Relaxed structures: 4H SiC(11-20) on Cmcm Ta3N5(110)

1 cell of SiC(11-20) on 1 of Ta3N5(110), with [1-100] along [1-10]; the film is strained by +2.8% and +2.1% in the plane and −0.7% along its normal. The learned potential PET-MAD placed the film on the substrate, for up to three pairs of terminations. DFT then relaxed up to 6 Å on each side of the interface, with the rest of the substrate held and the rest of the film rigid, and the same atoms of each slab alone.

The interface (48 C, 70 N, 48 Si and 42 Ta atoms), relaxed in r2SCAN+rVV10:
208
Lattice="5.4743 0 0 0 10.272 0 0 0 56" pbc="T T F"
N 0.017 5.902 6.902
N 0.022 9.509 6.904
N 0.725 2.568 7.205
Ta 0.86 7.705 7.438
Ta 1.366 0.642 7.623
Ta 1.364 4.5 7.622
N 2.422 6.398 7.745
N 2.427 9.009 7.74
N 3.302 1.212 8.105
N 3.303 3.927 8.1
Ta 4.069 5.758 8.381
Ta 4.071 9.65 8.383
Ta 4.644 2.568 8.658
N 5.16 7.705 8.929
N 0.367 0.751 9.191
N 0.366 4.384 9.19
N 3.914 5.898 10.496
N 3.913 9.512 10.495
N 4.569 2.568 10.751
Ta 4.955 7.702 10.955
Ta 0.092 0.607 11.183
Ta 0.092 4.526 11.183
N 0.919 6.36 11.536
N 0.922 9.046 11.536
N 1.83 1.224 11.803
N 1.83 3.912 11.803
Ta 2.659 5.753 12.117
Ta 2.659 9.655 12.117
Ta 3.265 2.568 12.346
N 3.649 7.704 12.491
N 4.333 0.757 12.75
N 4.333 4.379 12.75
N 2.53 5.893 14.139
N 2.53 9.515 14.139
N 3.214 2.568 14.398
Ta 3.597 7.704 14.543
Ta 4.203 0.617 14.772
Ta 4.203 4.519 14.772
N 5.033 6.36 15.086
N 5.033 9.048 15.086
N 0.459 1.224 15.427
N 0.459 3.912 15.427
Ta 1.289 5.753 15.74
Ta 1.289 9.655 15.74
Ta 1.895 2.568 15.97
N 2.278 7.704 16.115
N 2.962 0.757 16.373
N 2.962 4.379 16.373
N 1.159 5.893 17.762
N 1.159 9.515 17.762
N 1.843 2.568 18.021
Ta 2.226 7.704 18.166
Ta 2.832 0.617 18.395
Ta 2.832 4.519 18.395
N 3.662 6.36 18.709
N 3.662 9.048 18.709
N 4.563 1.224 19.05
N 4.563 3.912 19.05
Ta 5.392 5.753 19.364
Ta 5.392 9.655 19.364
Ta 0.524 2.568 19.593
N 0.907 7.704 19.738
N 1.591 0.757 19.997
N 1.591 4.379 19.997
N 5.263 5.893 21.386
N 5.263 9.515 21.386
N 0.472 2.568 21.644
Ta 0.856 7.704 21.79
Ta 1.462 0.617 22.019
Ta 1.462 4.519 22.019
N 2.291 6.36 22.332
N 2.291 9.048 22.332
N 3.192 1.224 22.673
N 3.192 3.912 22.673
Ta 4.021 5.753 22.987
Ta 4.021 9.655 22.987
Ta 4.627 2.568 23.216
N 5.011 7.704 23.361
N 0.221 0.757 23.62
N 0.221 4.379 23.62
N 3.892 5.893 25.009
N 3.892 9.515 25.009
N 4.576 2.568 25.268
Ta 4.959 7.704 25.413
Ta 0.091 0.617 25.642
Ta 0.091 4.519 25.642
N 0.924 6.357 25.936
N 0.934 9.062 25.954
N 1.81 1.25 26.324
N 1.8 3.916 26.349
Ta 2.633 5.731 26.632
Ta 2.651 9.716 26.632
Ta 3.292 2.545 26.849
N 3.698 7.731 26.957
N 4.315 0.761 27.241
N 4.275 4.378 27.235
N 2.499 6.076 28.639
N 2.551 9.465 28.676
N 3.259 2.478 28.926
Ta 3.732 7.799 28.859
Ta 4.215 4.615 29.249
N 5.231 9.134 29.258
Ta 4.225 0.55 29.387
N 5.034 6.374 29.429
N 0.484 3.921 29.645
Ta 1.251 5.812 30.238
Ta 1.871 2.695 30.279
N 0.354 1.342 30.399
Ta 1.319 9.532 30.477
N 2.906 4.519 30.82
N 3.216 0.047 31.013
N 1.378 7.684 31.027
C 0.607 5.278 32.325
Si 0.452 1.633 32.387
C 2.074 2.542 32.393
C 4.185 7.728 32.405
Si 4.1 9.538 32.404
C 0.449 10.091 32.438
Si 2.263 4.429 32.471
Si 0.431 7.148 32.485
C 4.935 2.521 33.721
Si 5.066 4.481 33.737
Si 3.136 1.868 33.821
Si 3.246 7.042 33.82
C 3.275 5.102 33.85
C 1.455 7.669 33.948
Si 1.397 9.543 33.932
C 3.171 10.247 33.886
C 0.479 5.078 35.347
Si 0.435 1.882 35.353
C 2.246 2.527 35.365
Si 2.297 4.454 35.38
Si 0.482 7.009 35.411
C 4.147 7.649 35.403
Si 4.119 9.58 35.397
C 0.448 10.243 35.41
Si 3.172 1.879 36.9
C 4.984 2.525 36.882
Si 5.016 4.451 36.888
C 3.204 5.097 36.908
Si 3.21 7.02 36.911
C 1.401 7.657 36.929
Si 1.38 9.588 36.924
C 3.189 10.234 36.917
Si 0.447 1.884 38.437
C 2.256 2.521 38.437
Si 2.267 4.451 38.437
C 0.457 5.097 38.437
Si 0.465 7.02 38.435
C 4.13 7.658 38.435
Si 4.119 9.587 38.436
C 0.454 10.233 38.436
Si 3.184 1.884 39.963
C 4.993 2.521 39.963
Si 5.004 4.451 39.963
C 3.194 5.097 39.963
Si 3.202 7.02 39.961
C 1.392 7.658 39.961
Si 1.382 9.587 39.962
C 3.191 10.233 39.962
Si 0.447 1.884 41.489
C 2.256 2.521 41.489
Si 2.267 4.451 41.489
C 0.457 5.097 41.489
Si 0.465 7.02 41.487
C 4.13 7.658 41.487
Si 4.119 9.587 41.488
C 0.454 10.233 41.488
Si 3.184 1.884 43.015
C 4.993 2.521 43.015
Si 5.004 4.451 43.014
C 3.194 5.097 43.015
Si 3.202 7.02 43.013
C 1.392 7.658 43.013
Si 1.382 9.587 43.014
C 3.191 10.233 43.014
Si 0.442 1.885 44.54
C 2.251 2.524 44.539
Si 2.266 4.452 44.544
C 0.455 5.1 44.541
Si 0.465 7.021 44.535
C 4.128 7.662 44.541
Si 4.12 9.591 44.543
C 0.455 10.237 44.541
Si 3.185 1.886 46.047
Si 4.999 4.45 46.046
Si 3.198 7.023 46.049
Si 1.386 9.585 46.046
C 4.999 2.522 46.059
C 3.185 5.098 46.073
C 1.384 7.658 46.053
C 3.201 10.234 46.076
Si 0.447 1.895 47.627
C 2.222 2.552 47.614
Si 2.252 4.461 47.65
C 0.475 5.128 47.616
Si 0.462 7.032 47.624
C 4.161 7.688 47.618
C 0.438 10.26 47.621
Si 4.132 9.598 47.655
Si 4.774 4.356 48.831
Si 1.609 9.491 48.836
Si 3.354 1.771 48.852
Si 3.027 6.904 48.856
C 4.915 2.609 48.995
C 1.465 7.741 49.001
C 3.166 0.027 49.085
C 3.218 5.161 49.079

The strained slab of 4H SiC(11-20) alone (48 C and 48 Si atoms), relaxed in r2SCAN+rVV10:
96
Lattice="5.4743 0 0 0 10.272 0 0 0 30.24" pbc="T T F"
C 0.422 0.138 6.736
C 0.449 5.274 6.735
C 2.154 2.73 6.842
C 4.191 7.866 6.841
Si 0.586 1.888 6.949
Si 0.285 7.023 6.948
Si 2.023 4.478 6.994
Si 4.322 9.614 6.994
C 3.158 0.104 8.225
Si 3.162 2.013 8.214
C 4.941 2.663 8.215
Si 4.974 4.576 8.172
C 3.187 5.24 8.225
Si 3.183 7.149 8.213
C 1.404 7.799 8.214
Si 1.372 9.712 8.171
C 0.449 0.065 9.764
Si 0.434 1.988 9.782
C 2.246 2.631 9.788
Si 2.24 4.559 9.784
C 0.422 5.201 9.764
Si 0.437 7.124 9.78
C 4.099 7.767 9.786
Si 4.106 9.695 9.784
C 3.171 0.072 11.302
Si 3.161 1.992 11.304
C 4.971 2.633 11.299
Si 4.986 4.562 11.295
C 3.174 5.209 11.302
Si 3.185 7.129 11.303
C 1.375 7.769 11.297
Si 1.359 9.698 11.294
C 0.434 0.068 12.83
Si 0.427 1.991 12.831
C 2.236 2.629 12.831
Si 2.247 4.558 12.83
C 0.436 5.204 12.83
Si 0.445 7.127 12.829
C 4.109 7.765 12.829
Si 4.099 9.695 12.83
C 3.171 0.068 14.356
Si 3.164 1.991 14.357
C 4.973 2.629 14.357
Si 4.984 4.558 14.356
C 3.174 5.204 14.356
Si 3.182 7.127 14.355
C 1.372 7.765 14.355
Si 1.362 9.695 14.356
C 0.434 0.068 15.882
Si 0.427 1.991 15.883
C 2.236 2.629 15.883
Si 2.247 4.558 15.882
C 0.436 5.204 15.882
Si 0.445 7.127 15.881
C 4.109 7.765 15.88
Si 4.099 9.695 15.882
C 3.171 0.068 17.408
Si 3.164 1.991 17.409
C 4.973 2.629 17.409
Si 4.984 4.558 17.408
C 3.174 5.204 17.408
Si 3.182 7.127 17.406
C 1.372 7.765 17.406
Si 1.362 9.695 17.407
C 0.435 0.072 18.934
Si 0.422 1.992 18.934
C 2.231 2.631 18.933
Si 2.246 4.56 18.937
C 0.435 5.208 18.934
Si 0.445 7.129 18.929
C 4.109 7.77 18.934
Si 4.1 9.698 18.936
Si 3.165 1.993 20.441
Si 4.979 4.558 20.44
Si 3.178 7.13 20.443
C 1.364 7.765 20.446
Si 1.366 9.693 20.439
C 3.182 0.07 20.469
C 4.979 2.63 20.453
C 3.165 5.206 20.466
C 0.418 0.096 22.015
Si 0.427 2.002 22.021
C 2.202 2.659 22.008
Si 2.232 4.569 22.043
C 0.455 5.236 22.01
Si 0.442 7.14 22.017
C 4.141 7.795 22.012
Si 4.112 9.706 22.048
Si 3.334 1.879 23.246
Si 4.754 4.463 23.224
Si 3.007 7.012 23.25
Si 1.589 9.598 23.23
C 4.895 2.717 23.388
C 1.445 7.849 23.394
C 3.146 0.135 23.478
C 3.198 5.268 23.473
